Relaxed surfaces of CaBi2PbAl2Mn4O16 (Pm)

Miller indices refer to the conventional cell with roughly a = 11.6 Å, b = 5.8 Å, c = 5.0 Å, beta = 110.0°. A slab's termination, or an adsorbate's site, needn't be the most stable one. Unless it was free, the lattice is the bulk crystal's, which may come from another functional.

A (100) slab (4 Al, 4 Bi, 2 Ca, 8 Mn, 32 O and 2 Pb atoms), relaxed in r2SCAN+rVV10+U with the first 20 atoms held:
52
Lattice="5.7992 0 0 0 9.963 0 0 0 24.7547" pbc="T T F"
O 2.9 1.361 10.819
O 2.9 6.342 10.819
O 0 1.107 10.886
O 1.611 3.93 10.875
O 4.188 3.93 10.875
O 0 6.089 10.886
O 1.611 8.911 10.875
O 4.188 8.911 10.875
Bi 0 3.039 12.025
Bi 0 8.02 12.025
Ca 2.9 4.915 12.715
Ca 2.9 9.896 12.715
O 2.9 1.819 14.003
O 1.308 3.981 14.006
O 4.492 3.981 14.006
O 2.9 6.8 14.003
O 1.308 8.963 14.006
O 4.492 8.963 14.006
O 0 1.549 14.107
O 0 6.53 14.107
Pb 0 2.92 7.556
Pb 0 7.901 7.556
O 0 4.873 8.737
O 0 9.854 8.737
O 1.556 2.13 8.855
O 4.243 2.13 8.855
O 2.9 4.658 8.855
O 1.556 7.111 8.855
O 4.243 7.111 8.855
O 2.9 9.64 8.855
Mn 1.449 0.53 9.772
Mn 4.35 0.53 9.772
Al 2.9 3.004 9.796
Mn 1.449 5.511 9.772
Mn 4.35 5.511 9.772
Al 2.9 7.985 9.796
Mn 1.452 2.441 15.025
Mn 4.347 2.441 15.025
Al 0 4.854 15.037
Mn 1.452 7.422 15.025
Mn 4.347 7.422 15.025
Al 0 9.835 15.037
O 0 3.246 16.024
O 0 8.227 16.024
O 1.341 0.787 16.054
O 4.459 0.787 16.054
O 1.341 5.768 16.054
O 4.459 5.768 16.054
O 2.9 3.07 16.153
O 2.9 8.051 16.153
Bi 2.9 4.963 17.103
Bi 2.9 9.945 17.103
